Relaxed structures: P6/mmm YGa2(10-11) on Pmmn Cu3Sn(001)

2 cells of YGa2(10-11) on 2 of Cu3Sn(001), with [1-210] along [100]; the film is strained by +2.8% and −0.2% in the plane and −0.7% along its normal. The learned potential PET-MAD placed the film on the substrate, for up to three pairs of terminations. DFT then relaxed up to 6 Å on each side of the interface, with the rest of the substrate held and the rest of the film rigid, and the same atoms of each slab alone.

The interface (36 Cu, 20 Ga, 12 Sn and 10 Y atoms), relaxed in r2SCAN+rVV10:
78
Lattice="4.282 0 0 0 10.9189 0 0 0 40.32" pbc="T T F"
Sn 2.14 0.001 7.18
Sn 2.14 5.46 7.18
Cu 2.141 2.728 7.584
Cu 2.141 8.188 7.584
Cu 0.002 1.388 8.104
Cu 0 4.071 8.106
Cu 0.002 6.847 8.104
Cu 0 9.53 8.106
Cu 2.141 1.312 9.628
Cu 2.141 4.147 9.627
Cu 2.141 6.771 9.628
Cu 2.141 9.606 9.627
Cu 4.281 0.001 10.249
Cu 4.281 5.46 10.249
Sn 0.002 2.73 10.482
Sn 0.002 8.189 10.482
Sn 2.141 0 11.986
Sn 2.141 5.459 11.986
Cu 2.141 2.73 12.171
Cu 2.141 8.189 12.171
Cu 0 1.378 12.864
Cu 0 4.081 12.864
Cu 0 6.838 12.864
Cu 0 9.541 12.864
Cu 2.141 1.351 14.35
Cu 2.141 4.108 14.35
Cu 2.141 6.811 14.35
Cu 2.141 9.568 14.35
Cu 0 0.026 15.017
Cu 0 5.441 15.042
Sn 0 8.185 15.2
Sn 0 2.73 15.307
Sn 2.141 0.017 16.707
Sn 2.141 5.433 16.778
Cu 2.142 8.168 16.826
Cu 2.141 2.786 17.507
Cu 0.001 9.523 17.541
Cu 0 1.274 17.593
Cu 0 4.188 17.613
Cu 0.001 6.897 17.61
Cu 2.142 9.492 18.989
Cu 2.142 6.866 19.07
Cu 2.143 1.044 19.264
Cu 2.143 4.307 19.592
Sn 0.002 2.671 19.761
Cu 0.002 5.559 19.778
Cu 0.002 10.771 19.761
Sn 0.002 8.211 19.992
Ga 2.143 6.05 21.505
Ga 0.002 0.881 21.897
Y 2.143 9.678 22.02
Y 0.002 4.126 22.417
Ga 0.002 7.159 22.58
Ga 2.143 1.725 22.801
Ga 0.003 8.911 24.33
Ga 2.143 3.459 24.468
Y 2.143 6.563 24.759
Y 0.003 1.105 24.959
Ga 2.144 9.678 25.275
Ga 0.003 4.202 25.4
Ga 2.143 0.383 27.128
Ga 0.002 5.842 27.128
Y 2.144 3.499 27.568
Y 0.003 8.959 27.568
Ga 0.002 1.159 28.012
Ga 2.143 6.618 28.012
Ga 0 2.791 29.796
Ga 2.141 8.251 29.796
Y 2.145 0.423 30.212
Y 0.004 5.882 30.212
Ga 2.141 3.628 30.702
Ga 0 9.087 30.702
Ga 2.143 5.247 32.623
Ga 0.002 10.706 32.623
Y 4.279 2.92 32.872
Y 2.138 8.379 32.872
Ga 2.141 0.924 33.263
Ga 0 6.384 33.263

The strained slab of P6/mmm YGa2(10-11) alone (20 Ga and 10 Y atoms), relaxed in r2SCAN+rVV10:
30
Lattice="4.282 0 0 0 10.9189 0 0 0 25.6" pbc="T T F"
Ga 0.006 0.79 7.052
Ga 2.147 6.249 7.052
Y 0.007 4.219 7.446
Y 2.147 9.679 7.446
Ga 2.147 1.873 7.741
Ga 0.006 7.333 7.741
Ga 2.148 3.524 9.604
Ga 0.007 8.983 9.604
Y 0.007 1.213 10.129
Y 2.148 6.672 10.129
Ga 0.007 4.252 10.589
Ga 2.148 9.711 10.589
Ga 2.149 0.427 12.361
Ga 0.008 5.887 12.361
Y 2.15 3.544 12.801
Y 0.009 9.004 12.801
Ga 0.008 1.204 13.244
Ga 2.149 6.663 13.244
Ga 0.005 2.836 15.028
Ga 2.146 8.295 15.028
Y 2.151 0.468 15.444
Y 0.01 5.927 15.444
Ga 2.147 3.673 15.935
Ga 0.005 9.132 15.935
Ga 2.148 5.292 17.855
Ga 0.007 10.751 17.855
Y 0.003 2.964 18.104
Y 2.143 8.424 18.104
Ga 2.146 0.969 18.495
Ga 0.005 6.428 18.495
